Relaxed structures: Fd-3m YNi2(100) on Fm-3m LiCl(100)

1 cell of YNi2(100) on 2 of LiCl(100), with [01-1] along [001]; the film is strained by +1.2% and +1.2% in the plane and −1.1% along its normal. The learned potential PET-MAD placed the film on the substrate, for up to three pairs of terminations. DFT then relaxed up to 6 Å on each side of the interface, with the rest of the substrate held and the rest of the film rigid, and the same atoms of each slab alone.

The interface (16 Cl, 16 Li, 14 Ni and 7 Y atoms), relaxed in r2SCAN+rVV10:
53
Lattice="3.5939 3.5939 0 -3.5939 3.5939 0 0 0 44.8" pbc="T T F"
Cl -3.591 3.591 6.635
Cl 0.003 3.591 6.635
Li -1.794 1.8 6.811
Li 1.8 1.8 6.811
Li -3.585 3.6 9.176
Li 0.009 3.6 9.176
Cl -1.797 5.388 9.242
Cl 1.797 5.388 9.242
Cl 0 0 11.761
Li -1.797 1.797 11.761
Li 1.797 1.797 11.761
Cl 0 3.594 11.761
Li 0 0 14.302
Cl -1.797 1.797 14.302
Cl 1.797 1.797 14.302
Li 0 3.594 14.302
Cl 0 0 16.843
Li -1.797 1.797 16.843
Li 1.797 1.797 16.843
Cl 0 3.594 16.843
Li 0 0 19.384
Cl -1.797 1.797 19.384
Cl 1.797 1.797 19.384
Li 0 3.594 19.384
Cl 0.001 0.004 21.926
Li 1.801 1.801 21.897
Cl -0.001 3.595 21.933
Li 1.795 5.391 21.969
Li 0.014 0.019 24.384
Cl -1.799 1.8 24.425
Cl 1.802 1.804 24.541
Li 0.019 3.613 24.676
Ni 1.001 4.587 27.141
Ni -0.807 2.779 27.178
Y -1.73 5.451 27.39
Ni -0.771 0.94 28.702
Ni -2.645 2.814 28.703
Y 0.105 3.691 29.466
Ni -2.598 4.581 30.385
Ni -0.796 6.382 30.395
Y -1.691 1.894 31.263
Ni 1.001 2.788 32.13
Ni -0.796 4.585 32.132
Y -3.493 3.687 33.009
Ni -0.801 2.785 33.88
Ni 1 4.585 33.879
Y -1.696 5.486 34.729
Ni -0.822 1.013 35.67
Ni -2.574 2.765 35.668
Y 0.098 3.683 36.443
Ni -2.585 4.594 37.275
Ni -0.814 6.365 37.273
Y -1.698 1.885 38.296

The strained slab of Fd-3m YNi2(100) alone (14 Ni and 7 Y atoms), relaxed in r2SCAN+rVV10:
21
Lattice="3.5939 3.5939 0 -3.5939 3.5939 0 0 0 25.6" pbc="T T F"
Ni -0.613 2.945 7.229
Ni 1.18 4.738 7.23
Y -1.514 5.638 7.521
Ni -0.592 1.123 8.77
Ni -2.435 2.966 8.77
Y 0.283 3.842 9.565
Ni -2.413 4.739 10.446
Ni -0.614 6.538 10.446
Y -1.514 2.046 11.343
Ni 1.182 2.943 12.203
Ni -0.615 4.74 12.204
Y -3.312 3.842 13.082
Ni -0.62 2.941 13.952
Ni 1.181 4.741 13.951
Y -1.515 5.641 14.801
Ni -0.642 1.169 15.742
Ni -2.393 2.921 15.74
Y 0.279 3.838 16.515
Ni -2.405 4.749 17.347
Ni -0.634 6.521 17.345
Y -1.517 2.041 18.369

The interface (16 Cl, 16 Li, 14 Ni and 7 Y atoms), relaxed in r2SCAN+rVV10:
53
Lattice="3.5939 3.5939 0 -3.5939 3.5939 0 0 0 46.08" pbc="T T F"
Cl -3.591 3.591 7.038
Cl 0.003 3.591 7.038
Li -1.794 1.8 7.215
Li 1.8 1.8 7.215
Li -3.585 3.6 9.579
Li 0.009 3.6 9.579
Cl -1.797 5.388 9.645
Cl 1.797 5.388 9.645
Cl 0 0 12.164
Li -1.797 1.797 12.164
Li 1.797 1.797 12.164
Cl 0 3.594 12.164
Li 0 0 14.705
Cl -1.797 1.797 14.705
Cl 1.797 1.797 14.705
Li 0 3.594 14.705
Cl 0 0 17.247
Li -1.797 1.797 17.247
Li 1.797 1.797 17.247
Cl 0 3.594 17.247
Li 0 0 19.788
Cl -1.797 1.797 19.788
Cl 1.797 1.797 19.788
Li 0 3.594 19.788
Li -1.793 1.82 22.245
Cl 0 0.017 22.317
Cl 0.006 3.608 22.332
Li 1.804 1.807 22.388
Li -0.026 0.03 24.793
Cl 1.806 1.814 24.783
Li 0.057 3.602 24.921
Cl -1.799 1.839 24.98
Y -1.843 1.954 27.799
Ni 0.769 1.237 28.781
Ni 2.523 2.977 28.782
Y -0.178 3.9 29.653
Ni -1.063 1.216 30.43
Ni -2.826 2.982 30.393
Y 1.64 2.121 31.355
Ni -1.059 3.004 32.22
Ni 0.752 4.816 32.215
Y -0.145 0.314 33.088
Ni 0.753 3.014 33.949
Ni -1.044 4.811 33.947
Y -1.944 2.115 34.833
Ni 0.766 1.23 35.7
Ni 2.533 2.999 35.702
Y -0.147 3.913 36.577
Ni -1.023 1.2 37.377
Ni -2.858 3.033 37.377
Y 1.653 2.118 38.595
Ni -1.02 3.037 38.92
Ni 0.736 4.788 38.918

The strained slab of Fd-3m YNi2(100) alone (14 Ni and 7 Y atoms), relaxed in r2SCAN+rVV10:
21
Lattice="3.5939 3.5939 0 -3.5939 3.5939 0 0 0 25.6" pbc="T T F"
Y -1.735 2.423 7.239
Ni 0.981 1.546 8.246
Ni 2.736 3.301 8.247
Y 0.062 4.22 9.101
Ni -0.858 1.547 9.848
Ni -2.612 3.3 9.848
Y 1.859 2.424 10.8
Ni -0.844 3.314 11.666
Ni 0.968 5.127 11.666
Y 0.061 0.627 12.528
Ni 0.961 3.322 13.394
Ni -0.836 5.119 13.392
Y -1.737 2.423 14.278
Ni 0.973 1.538 15.146
Ni 2.74 3.307 15.147
Y 0.061 4.221 16.022
Ni -0.816 1.508 16.822
Ni -2.651 3.341 16.822
Y 1.861 2.425 18.04
Ni -0.813 3.345 18.365
Ni 0.943 5.096 18.363
